Relaxed structures from a DFT study of these cases:
- rutile TiO2 with 2 Y for Ti and 2 F for O in 8 formula units; lowest arrangement found, stress-free
- anatase TiO2 with 2 Y for Ti and 2 F for O in 8 formula units; lowest arrangement found, stress-free
- α-PbO2-type TiO2 with 2 Y for Ti and 2 F for O in 8 formula units; lowest arrangement found, stress-free

They can include metastable forms, forms that only their symmetry keeps from distorting, and reference structures, such as a clean host or a free molecule. Many lattices were held, and may come from another functional. Learned potentials proposed many of the starting structures, and made any amorphous part.

A crystal, started in the rutile structure (Ti3YO7F), loosely relaxed in PBEsol with the lattice free:
{"group": "Amm2", "cell": {"a": 6.205, "b": 6.403, "c": 7.039}, "sites": [["F", "2b", 0.5, 0, 0.1792], ["O", "2a", 0, 0, 0.1633], ["O", "2a", 0, 0, 0.8151], ["O", "2b", 0.5, 0, 0.8076], ["O", "8f", 0.2815, 0.2067, 0.5017], ["Ti", "2b", 0.5, 0, 0.5513], ["Ti", "4c", 0.2384, 0, 0.9879], ["Y", "2a", 0, 0, 0.4783]]}

A crystal, started in the rutile structure (2 F, 14 O, 6 Ti and 2 Y atoms), loosely relaxed in PBEsol with the lattice free:
24
Lattice="4.496 4.5044 0.0209 5.5027 -5.5192 0.0457 -5.0433 0.5245 -5.9582" pbc="T T T"
Ti -0.472 4.965 -5.851
O 1.885 -3.626 -5.665
O -1.54 3.4 -5.551
Y 2.386 1.586 -4.559
O 1.022 -0.376 -4.489
O 4.106 0.288 -4.404
Ti 3.125 -3.287 -4.264
O -1.182 0.857 -4.27
F 0.593 4.135 -4.282
F 3.401 2.91 -3.05
O 1.803 -3.541 -2.884
O 3.662 -1.995 -2.896
Ti 0.115 0.155 -2.922
Ti 4.878 -0.428 -2.785
O 1.104 1.612 -2.755
Ti 2.331 -2.242 -1.504
O 1.122 -0.879 -1.538
O 3.911 0.346 -1.512
O 4.45 -5.138 -1.26
O 5.851 -1.299 -1.34
Y 2.064 2.912 -1.247
O 6.019 1.117 -0.239
O 3.578 -1.904 -0.089
Ti 4.847 -0.447 0.006

A crystal, started in the rutile structure (Ti3YO7F), loosely relaxed in PBEsol with the lattice free:
{"group": "Imma", "cell": {"a": 6.408, "b": 12.461, "c": 6.985}, "sites": [["F", "4e", 0, 0.25, 0.6835], ["O", "4e", 0, 0.25, 0.3075], ["O", "8h", 0, 0.0001, 0.3252], ["O", "16j", 0.2072, 0.1407, 0.0028], ["Ti", "4e", 0, 0.25, 0.0496], ["Ti", "8h", 0, 0.1191, 0.4946], ["Y", "4a", 0, 0, 0]]}

A crystal, started in the rutile structure (Ti3YO7F), loosely relaxed in PBEsol with the lattice free:
{"group": "Cm", "cell": {"a": 14.253, "b": 6.414, "c": 6.985, "beta": 118.46}, "sites": [["F", "2a", 0.237, 0.5, 0.0378], ["F", "2a", 0.4979, 0, 0.8128], ["O", "2a", 0.0014, 0, 0.6857], ["O", "2a", 0.0015, 0, 0.3093], ["O", "2a", 0.0045, 0.5, 0.1951], ["O", "2a", 0.2488, 0, 0.9272], ["O", "2a", 0.2508, 0.5, 0.4069], ["O", "2a", 0.2535, 0, 0.5808], ["O", "4b", 0.1093, 0.2064, 0.1075], ["O", "4b", 0.1106, 0.2941, 0.6037], ["O", "4b", 0.3901, 0.2926, 0.8973], ["O", "4b", 0.3904, 0.2038, 0.3803], ["Ti", "2a", 0.0003, 0.5, 0.452], ["Ti", "2a", 0.1234, 0.5, 0.141], ["Ti", "2a", 0.1286, 0, 0.6469], ["Ti", "2a", 0.3654, 0, 0.862], ["Ti", "2a", 0.3956, 0.5, 0.416], ["Ti", "2a", 0.4998, 0.5, 0.047], ["Y", "2a", 0.2503, 0, 0.2556], ["Y", "2a", 0.2506, 0.5, 0.7302]]}

A crystal, started in the rutile structure (Ti3YO7F), loosely relaxed in PBEsol with the lattice free:
{"group": "Cm", "cell": {"a": 14.229, "b": 6.41, "c": 7.018, "beta": 118.49}, "sites": [["F", "2a", 0.1448, 0.5, 0.8564], ["F", "2a", 0.3706, 0.5, 0.6875], ["O", "2a", 0.1211, 0, 0.3019], ["O", "2a", 0.1233, 0.5, 0.4806], ["O", "2a", 0.1258, 0, 0.9549], ["O", "2a", 0.3711, 0, 0.1849], ["O", "2a", 0.3735, 0, 0.5626], ["O", "2a", 0.3761, 0.5, 0.0673], ["O", "4b", 0.2637, 0.295, 0.269], ["O", "4b", 0.2664, 0.2065, 0.7628], ["O", "4b", 0.4831, 0.2979, 0.4852], ["O", "4b", 0.4858, 0.2066, 0.9777], ["Ti", "2a", 0.0074, 0, 0.0263], ["Ti", "2a", 0.2441, 0, 0.2309], ["Ti", "2a", 0.251, 0.5, 0.7508], ["Ti", "2a", 0.3741, 0.5, 0.326], ["Ti", "2a", 0.3764, 0, 0.8246], ["Ti", "2a", 0.4758, 0, 0.4536], ["Y", "2a", 0.1238, 0, 0.6345], ["Y", "2a", 0.1247, 0.5, 0.1652]]}

A crystal, started in the rutile structure (2 F, 14 O, 6 Ti and 2 Y atoms), relaxed in PBEsol with the lattice free:
24
Lattice="4.5054 4.4862 -0.0285 5.5291 -5.5015 0.0466 -5.0302 0.5573 -5.9311" pbc="T T T"
Ti -0.486 4.947 -5.943
O 3.642 -1.9 -5.718
O -3.419 1.541 -5.603
Y 2.918 2.115 -4.608
O 0.373 -1.024 -4.536
O 4.212 0.386 -4.491
F 0.367 3.9 -4.357
Ti 3.285 -3.15 -4.312
O -0.873 1.164 -4.334
O 1.606 1.147 -3.107
Ti 0.197 0.081 -3.015
O 1.998 -3.682 -2.944
O 3.534 -1.815 -2.937
Ti 4.919 -0.396 -2.878
F 2.893 3.453 -2.807
O 0.868 -1.144 -1.599
O 4.17 0.584 -1.594
Ti 2.236 -2.36 -1.549
O 5.791 -1.368 -1.427
O 5.125 -4.467 -1.319
Y 1.576 2.427 -1.304
O 3.377 -1.524 -0.311
O 6.427 0.893 -0.164
Ti 4.932 -0.369 -0.089

A crystal, started in the rutile structure (2 F, 14 O, 6 Ti and 2 Y atoms), relaxed in r2SCAN+rVV10 with the lattice free:
24
Lattice="4.5092 4.5604 -0.0177 5.1043 -5.1624 0.0656 -4.8335 0.3498 -6.1302" pbc="T T T"
Ti 4.755 -0.28 -6.057
O 3.41 -1.674 -5.851
O -3.28 1.375 -5.755
O 0.383 -1.028 -4.68
Y 2.675 2.352 -4.729
O 3.995 0.581 -4.572
O -0.841 1.1 -4.488
F 0.653 3.748 -4.515
Ti 2.928 -2.874 -4.436
O 1.555 1.132 -3.236
Ti 0.162 0.077 -3.115
O 1.747 -3.519 -3.02
O 3.349 -1.63 -3.023
Ti 4.67 -0.155 -2.927
F 2.925 3.528 -2.857
Ti 2.154 -2.283 -1.592
O 0.801 -1.091 -1.635
O 3.902 0.787 -1.632
O 5.598 -1.141 -1.488
Y 1.812 2.261 -1.364
O 4.669 -4.122 -1.333
O 3.242 -1.366 -0.354
O 6.21 1.097 -0.178
Ti 4.815 -0.254 -0.075

A crystal, started in the rutile structure (2 F, 14 O, 6 Ti and 2 Y atoms), relaxed in LDA with the lattice free:
24
Lattice="4.459 4.5164 -0.0211 5.0666 -5.1311 0.063 -4.7869 0.3581 -6.0498" pbc="T T T"
Ti -0.34 4.839 -6.046
O 3.369 -1.657 -5.781
O -3.241 1.363 -5.675
Y 2.669 2.333 -4.669
O 0.348 -1.038 -4.618
O 3.961 0.572 -4.521
F 0.632 3.717 -4.481
Ti 2.925 -2.85 -4.381
O -0.805 1.106 -4.435
O 1.57 1.105 -3.199
Ti 0.162 0.078 -3.064
O 1.742 -3.5 -2.991
O 3.316 -1.615 -2.98
Ti 4.627 -0.159 -2.888
F 2.872 3.511 -2.82
Ti 2.12 -2.276 -1.571
O 0.768 -1.096 -1.606
O 3.868 0.782 -1.594
O 5.542 -1.14 -1.478
Y 1.77 2.243 -1.352
O 4.672 -4.079 -1.334
O 3.202 -1.349 -0.358
O 6.171 1.065 -0.176
Ti 4.761 -0.257 -0.065

A crystal, started in the columbite structure (Ti3YO7F), loosely relaxed in PBEsol with the lattice free:
{"group": "P-1", "cell": {"a": 5.058, "b": 7.19, "c": 7.367, "alpha": 99.35, "beta": 93.57, "gamma": 92.17}, "sites": [["F", "2i", 0.1025, 0.827, 0.9311], ["O", "2i", 0.0081, 0.3893, 0.8269], ["O", "2i", 0.0843, 0.3008, 0.4219], ["O", "2i", 0.0944, 0.0641, 0.6942], ["O", "2i", 0.3824, 0.5771, 0.679], ["O", "2i", 0.4044, 0.8167, 0.433], ["O", "2i", 0.4183, 0.0796, 0.1931], ["O", "2i", 0.4843, 0.6754, 0.1144], ["Ti", "2i", 0.237, 0.8573, 0.2024], ["Ti", "2i", 0.2529, 0.8248, 0.6548], ["Ti", "2i", 0.2605, 0.3272, 0.6556], ["Y", "2i", 0.2618, 0.3713, 0.1251]]}

A crystal, started in the columbite structure (2 F, 14 O, 6 Ti and 2 Y atoms), loosely relaxed in PBEsol with the lattice free:
24
Lattice="-0.1705 0.0235 5.0838 4.6586 5.4922 -0.1312 -4.7479 5.5658 0.184" pbc="T T T"
O -3.696 5.879 0.228
O 3.488 4.868 0.407
F -1.304 2.149 0.536
O -1.223 7.769 0.637
Ti -0.026 6.505 1.098
Ti 2.198 3.658 1.193
Y -2.378 4.174 1.427
Ti -0.009 0.844 1.452
O 1.103 2.186 1.959
O 1.05 4.845 2.029
O 1.204 7.677 2.062
O -1.14 5.881 2.517
O -3.84 5.201 2.775
O 3.401 6.15 2.979
O -1.449 8.971 3.082
O -1.33 3.347 3.222
Ti 2.132 7.367 3.577
Ti -0.01 4.591 3.689
Y -2.476 7.008 3.925
Ti -0.541 10.207 4.005
O 0.944 6.291 4.533
O 1.113 3.444 4.635
F 0.98 8.894 4.562
O -1.194 5.222 5.074

A crystal, started in the columbite structure (Ti3YO7F), loosely relaxed in PBEsol with the lattice free:
{"group": "P-1", "cell": {"a": 5.103, "b": 7.222, "c": 7.243, "alpha": 99.19, "beta": 92.07, "gamma": 92.15}, "sites": [["F", "2i", 0.4089, 0.5782, 0.6909], ["O", "2i", 0.0209, 0.8901, 0.327], ["O", "2i", 0.0972, 0.8027, 0.9195], ["O", "2i", 0.1065, 0.3233, 0.4254], ["O", "2i", 0.1131, 0.5689, 0.1902], ["O", "2i", 0.3867, 0.3105, 0.9319], ["O", "2i", 0.3904, 0.0746, 0.1771], ["O", "2i", 0.4784, 0.1735, 0.611], ["Ti", "2i", 0.1933, 0.3321, 0.6728], ["Ti", "2i", 0.2156, 0.3178, 0.1596], ["Ti", "2i", 0.3019, 0.8219, 0.1501], ["Y", "2i", 0.2544, 0.8741, 0.628]]}

A crystal, started in the columbite structure (2 F, 14 O, 6 Ti and 2 Y atoms), loosely relaxed in PBEsol with the lattice free:
24
Lattice="0.1593 0.0016 5.1064 4.7023 5.5298 0.1493 -4.6354 5.4746 -0.1454" pbc="T T T"
O 1.358 8.631 0.145
O -0.985 4.854 0.433
O -1.187 2.083 0.532
O 3.588 4.926 0.643
Ti 0.094 0.794 1.051
Ti 2.168 3.823 1.204
Y 0.116 6.817 1.35
Ti -2.087 3.706 1.416
O -3.397 4.953 1.873
O 1.257 2.096 1.971
O 1.161 4.913 2.186
O -1.248 8.604 2.406
O 1.447 7.948 2.717
O -1.065 3.424 3.071
O -1.049 6.093 3.109
F 3.717 6.154 3.112
Ti -2.414 7.326 3.388
Y 0.191 9.671 3.756
Ti 0.081 4.654 3.894
Ti 2.512 7.41 4.188
O -3.472 6.126 4.458
O 1.442 3.411 4.595
O 1.378 6.072 4.64
F -1.059 7.844 4.961

A crystal, started in the columbite structure (2 F, 14 O, 6 Ti and 2 Y atoms), loosely relaxed in PBEsol with the lattice free:
24
Lattice="0.1852 0.01 5.0799 4.7299 5.5666 0.1827 -4.6282 5.4828 -0.1596" pbc="T T T"
O 1.387 8.638 0.129
O -1.154 2.073 0.428
O -0.94 4.853 0.419
O 3.587 4.935 0.686
Ti 0.015 0.785 1.169
Ti -2.181 3.692 1.265
Ti 2.208 3.793 1.258
Y 0.144 6.856 1.395
O -3.366 4.952 1.85
O 1.276 2.094 2.023
O 1.198 4.942 2.203
O -1.185 8.588 2.414
O 1.531 7.968 2.693
O -1.016 3.407 3.007
O -0.982 6.09 3.133
O 3.771 6.204 3.096
Ti -2.415 7.316 3.449
Ti 0.07 4.626 3.833
Y 0.223 9.731 3.76
Ti 2.839 7.464 3.991
O -3.418 6.14 4.479
O 1.499 3.455 4.601
F 1.436 6.112 4.643
F -1.014 7.848 4.968

A crystal, started in the columbite structure (Ti3YO7F), relaxed in PBEsol with the lattice free:
{"group": "Cc", "cell": {"a": 9.374, "b": 11.008, "c": 5.108, "beta": 93.26}, "sites": [["F", "4a", 0.3661, 0.3062, 0.594], ["O", "4a", 0.1097, 0.0318, 0.0199], ["O", "4a", 0.1217, 0.4373, 0.3902], ["O", "4a", 0.1251, 0.1976, 0.3923], ["O", "4a", 0.139, 0.3084, 0.905], ["O", "4a", 0.3738, 0.2001, 0.1097], ["O", "4a", 0.3799, 0.4415, 0.1158], ["O", "4a", 0.3931, 0.0308, 0.4774], ["Ti", "4a", 0.0101, 0.4138, 0.7031], ["Ti", "4a", 0.2367, 0.3283, 0.2177], ["Ti", "4a", 0.4936, 0.4219, 0.8134], ["Y", "4a", 0.2536, 0.1272, 0.7492]]}

A crystal, started in the columbite structure (Ti3YO7F), loosely relaxed in r2SCAN+rVV10 with the lattice free:
{"group": "Cc", "cell": {"a": 9.374, "b": 11.026, "c": 5.117, "beta": 93.21}, "sites": [["F", "4a", 0.366, 0.3064, 0.5919], ["O", "4a", 0.1085, 0.032, 0.0186], ["O", "4a", 0.1226, 0.4373, 0.3912], ["O", "4a", 0.1245, 0.1975, 0.3919], ["O", "4a", 0.139, 0.3083, 0.9059], ["O", "4a", 0.3746, 0.2003, 0.1093], ["O", "4a", 0.3792, 0.4415, 0.1148], ["O", "4a", 0.3941, 0.0312, 0.4786], ["Ti", "4a", 0.0104, 0.4134, 0.7048], ["Ti", "4a", 0.2367, 0.3285, 0.219], ["Ti", "4a", 0.4931, 0.4218, 0.8124], ["Y", "4a", 0.2535, 0.1277, 0.7491]]}

A crystal, started in the columbite structure (Ti3YO7F), loosely relaxed in LDA with the lattice free:
{"group": "Cc", "cell": {"a": 9.292, "b": 10.881, "c": 5.064, "beta": 93.4}, "sites": [["F", "4a", 0.3656, 0.3056, 0.5927], ["O", "4a", 0.1098, 0.0314, 0.0222], ["O", "4a", 0.1224, 0.4391, 0.3904], ["O", "4a", 0.1245, 0.1987, 0.3921], ["O", "4a", 0.1392, 0.307, 0.9038], ["O", "4a", 0.3742, 0.2012, 0.1101], ["O", "4a", 0.3791, 0.4431, 0.1168], ["O", "4a", 0.3926, 0.0304, 0.4753], ["Ti", "4a", 0.0121, 0.4147, 0.7028], ["Ti", "4a", 0.2373, 0.3267, 0.2187], ["Ti", "4a", 0.4919, 0.4221, 0.8134], ["Y", "4a", 0.2535, 0.1267, 0.7493]]}
